Relaxed structures from a DFT study of a free-standing (010) film of 10 cation layers cut from β (C2/m) Ga2O3; indexed on a 12.2 × 3.0 × 5.8 Å cell, with 7 H2O taken up on each face per 69 Å² cell

They can include metastable forms, forms that only their symmetry keeps from distorting, and reference structures, such as a clean host or a free molecule. Many lattices were held, and may come from another functional. Learned potentials proposed many of the starting structures, and made any amorphous part.

A film (40 Ga, 28 H and 74 O atoms), relaxed in r2SCAN+rVV10:
142
Lattice="5.8131 0 0 2.8975 11.8942 0 0 0 35.1" pbc="T T F"
H 2.943 1.68 7.008
O 2.674 2.135 7.81
H 2.328 1.416 8.399
H 3.842 3.21 8.547
H 4.744 7.69 8.54
H 1.592 3.747 8.605
H 3.629 11.888 8.71
H 6.583 11.655 8.828
O 4.541 11.771 9.02
O 4.136 3.967 9.112
O 4.541 0.053 9.178
H 5.11 3.97 9.216
O 7.241 7.877 9.319
O 4.349 7.77 9.411
O 1.278 4.01 9.479
H 1.936 7.062 9.51
H 7.89 8.579 9.546
H 8.041 10.578 10.021
H 6.288 2.597 10.147
H 6.392 5.449 10.068
H 3.627 6.403 10.071
O 2.907 5.991 10.639
O 2.754 10.01 10.648
Ga 4.444 10.851 10.616
Ga 4.297 1.09 10.684
Ga 2.84 4.016 10.74
Ga 5.702 7.917 10.723
O 5.895 2.016 10.84
O 2.794 2.098 10.824
O 5.883 5.934 10.759
O 5.922 9.82 10.826
O 4.343 0.055 12.214
Ga 1.444 1.864 12.25
O 4.145 4.044 12.22
Ga 2.891 7.021 12.229
O 7.136 8.009 12.238
Ga 7.281 10.017 12.229
O 4.393 11.847 12.186
O 1.56 3.913 12.278
Ga 5.769 4.855 12.264
O 4.505 7.87 12.256
Ga 4.386 1.087 13.739
O 5.996 1.968 13.748
O 2.726 9.932 13.719
Ga 4.337 10.814 13.715
O 2.789 2.064 13.776
Ga 2.982 4.07 13.774
O 5.84 5.904 13.775
O 2.836 5.998 13.759
Ga 5.716 7.834 13.77
O 5.929 9.833 13.769
O 4.392 11.845 15.25
O 4.322 0.044 15.259
Ga 1.376 1.885 15.278
O 1.595 3.891 15.287
O 4.207 3.98 15.282
Ga 5.815 4.867 15.293
Ga 2.896 7.033 15.283
O 4.502 7.921 15.287
O 7.115 8.007 15.276
Ga 7.343 10.005 15.262
Ga 4.361 1.077 16.781
O 5.968 1.969 16.789
O 2.767 2.055 16.794
Ga 2.993 4.058 16.8
O 5.853 5.91 16.807
O 2.862 5.992 16.804
Ga 5.718 7.842 16.803
O 5.949 9.838 16.793
O 2.747 9.921 16.778
Ga 4.354 10.812 16.775
O 4.32 0.037 18.299
Ga 1.367 1.886 18.307
O 1.593 3.89 18.313
O 4.206 3.976 18.318
Ga 5.812 4.868 18.324
Ga 2.903 7.028 18.33
O 4.51 7.92 18.327
O 7.121 8.003 18.312
Ga 7.352 9.999 18.303
O 4.395 11.847 18.302
Ga 4.358 1.079 19.815
O 5.966 1.965 19.826
O 2.765 2.054 19.82
Ga 2.985 4.06 19.829
O 5.851 5.902 19.846
Ga 5.729 7.835 19.842
O 5.955 9.833 19.83
O 2.755 9.92 19.819
Ga 4.361 10.807 19.823
O 2.865 5.995 19.855
O 4.334 0.042 21.333
Ga 1.379 1.875 21.333
O 1.571 3.881 21.329
O 7.143 8.007 21.335
Ga 7.354 10.007 21.337
O 4.422 11.842 21.347
O 4.177 3.977 21.358
Ga 5.787 4.857 21.364
Ga 2.922 7.026 21.389
O 4.533 7.908 21.385
Ga 4.404 1.09 22.844
O 2.8 2.032 22.828
O 6.028 1.902 22.886
Ga 2.915 4.082 22.855
O 5.831 5.891 22.889
O 2.866 5.993 22.918
Ga 5.791 7.822 22.875
O 5.936 9.831 22.866
O 2.753 9.97 22.85
Ga 4.368 10.818 22.877
O 4.29 0.011 24.349
O 1.566 3.849 24.28
O 4.277 3.93 24.264
O 7.15 8.019 24.278
Ga 1.52 1.93 24.365
Ga 5.876 4.855 24.418
Ga 7.37 9.921 24.384
Ga 2.815 6.987 24.488
O 4.504 7.83 24.456
O 4.35 11.849 24.466
H 3.781 0.496 25.039
H 3.885 3.348 24.957
H 3.63 11.439 25.034
H 5.031 7.262 25.083
O 3.082 1.937 25.625
H 5.18 9.258 25.553
H 5.32 10.776 25.591
O 2.909 10.069 25.696
O 5.828 9.96 25.781
H 5.062 1.977 25.888
O 5.633 5.893 25.926
O 6.036 1.98 25.992
O 2.718 6.069 26.085
H 6.487 6.185 26.275
H 3.63 5.953 26.395
H 2.768 2.203 26.498
H 6.33 2.737 26.555
H 2.512 10.149 26.567
H 2.033 4.532 26.701
O 1.686 3.812 27.288
H 1.419 4.266 28.092

A film (40 Ga, 28 H and 74 O atoms), relaxed in r2SCAN+rVV10:
142
Lattice="5.8131 0 0 2.8975 11.8942 0 0 0 35" pbc="T T F"
H 5.734 10.223 6.984
O 6.012 9.764 7.781
H 6.361 10.481 8.37
H 3.944 4.211 8.508
H 4.849 8.689 8.52
H 7.101 8.147 8.574
H 5.063 0.012 8.68
H 2.111 0.249 8.798
O 4.152 0.13 8.99
O 4.556 7.933 9.085
O 4.154 11.849 9.146
H 3.582 7.929 9.19
O 1.449 4.022 9.289
O 4.341 4.131 9.379
O 7.416 7.89 9.45
H 6.613 3.32 9.518
H 6.755 4.837 9.479
H 0.652 1.324 9.992
H 5.063 5.499 10.04
H 2.299 6.452 10.04
H 2.408 9.304 10.113
Ga 4.249 1.049 10.586
O 5.938 1.891 10.619
O 5.785 5.909 10.607
Ga 2.988 3.983 10.691
O 2.808 5.965 10.73
Ga 5.854 7.884 10.711
Ga 4.399 10.812 10.652
O 2.77 2.08 10.796
O 5.9 9.802 10.794
O 2.801 9.884 10.807
O 4.303 0.052 12.156
Ga 1.412 1.883 12.199
O 1.557 3.89 12.208
O 4.187 4.029 12.223
Ga 5.801 4.878 12.196
Ga 2.924 7.044 12.236
O 4.549 7.854 12.191
O 7.134 7.986 12.247
Ga 7.252 10.034 12.216
O 4.352 11.846 12.181
Ga 4.358 1.085 13.685
O 5.97 1.967 13.691
O 2.767 2.066 13.738
Ga 2.979 4.066 13.738
O 5.86 5.899 13.727
O 2.856 5.995 13.748
Ga 5.712 7.825 13.744
O 5.906 9.833 13.744
O 2.701 9.928 13.711
Ga 4.309 10.811 13.705
O 4.306 0.052 15.217
Ga 1.356 1.893 15.234
O 1.583 3.89 15.247
Ga 7.32 10.009 15.237
O 4.377 11.854 15.224
O 4.195 3.976 15.254
Ga 5.802 4.862 15.25
Ga 2.882 7.027 15.271
O 4.492 7.912 15.256
O 7.101 8.003 15.255
Ga 4.346 1.083 16.744
O 2.734 9.922 16.741
Ga 4.339 10.817 16.742
O 5.954 1.973 16.752
O 2.752 2.059 16.762
Ga 2.984 4.054 16.773
O 5.839 5.898 16.774
O 2.847 5.986 16.787
Ga 5.708 7.83 16.774
O 5.932 9.837 16.761
O 4.306 0.041 18.267
Ga 1.353 1.893 18.277
O 1.58 3.89 18.287
O 4.191 3.977 18.296
Ga 5.799 4.864 18.301
Ga 2.891 7.022 18.311
O 4.502 7.908 18.298
O 7.11 7.998 18.281
Ga 7.336 10 18.254
O 4.386 11.855 18.262
Ga 4.339 1.081 19.79
O 5.951 1.963 19.799
O 2.751 2.062 19.795
Ga 2.971 4.059 19.81
O 5.843 5.891 19.831
O 2.85 5.992 19.837
Ga 5.722 7.82 19.815
O 5.946 9.827 19.788
O 2.754 9.912 19.752
Ga 4.354 10.807 19.771
Ga 7.355 9.997 21.249
O 4.329 0.03 21.306
Ga 1.353 1.88 21.318
O 1.542 3.877 21.32
O 4.157 3.989 21.345
O 4.531 7.892 21.35
O 7.136 8.007 21.314
O 4.435 11.853 21.28
Ga 5.766 4.872 21.37
Ga 2.913 7.023 21.372
O 2.827 9.963 22.71
Ga 4.379 1.062 22.84
O 2.783 2.007 22.803
Ga 2.891 4.056 22.845
O 5.965 9.833 22.833
Ga 4.422 10.858 22.814
O 6.01 1.853 22.881
O 5.793 5.906 22.911
O 2.823 5.978 22.895
Ga 5.745 7.832 22.879
O 4.248 3.932 24.242
Ga 7.515 9.895 24.19
O 1.536 3.835 24.255
O 4.364 7.877 24.313
O 7.099 8.06 24.282
O 7.193 11.801 24.339
Ga 1.495 1.919 24.395
Ga 5.85 4.842 24.425
O 4.423 11.831 24.399
Ga 2.744 6.941 24.467
H 3.902 3.274 24.896
H 4.255 8.681 24.856
H 3.669 0.289 24.992
H 3.864 11.37 25.069
O 3.074 1.899 25.56
O 3.002 9.92 25.572
H 5.007 1.727 25.746
O 5.964 1.858 25.911
O 5.861 5.667 26.074
O 2.793 6.196 26.128
H 5.095 6.246 26.184
H 2.934 2.391 26.387
H 1.854 6.164 26.392
H 2.698 9.71 26.458
H 6.06 2.541 26.657
H 3.175 4.702 26.983
H 6.058 4.484 27.207
O 3.166 3.897 27.556
O 6.193 3.662 27.752
H 1.323 3.697 27.999
H 4.015 3.878 28.016
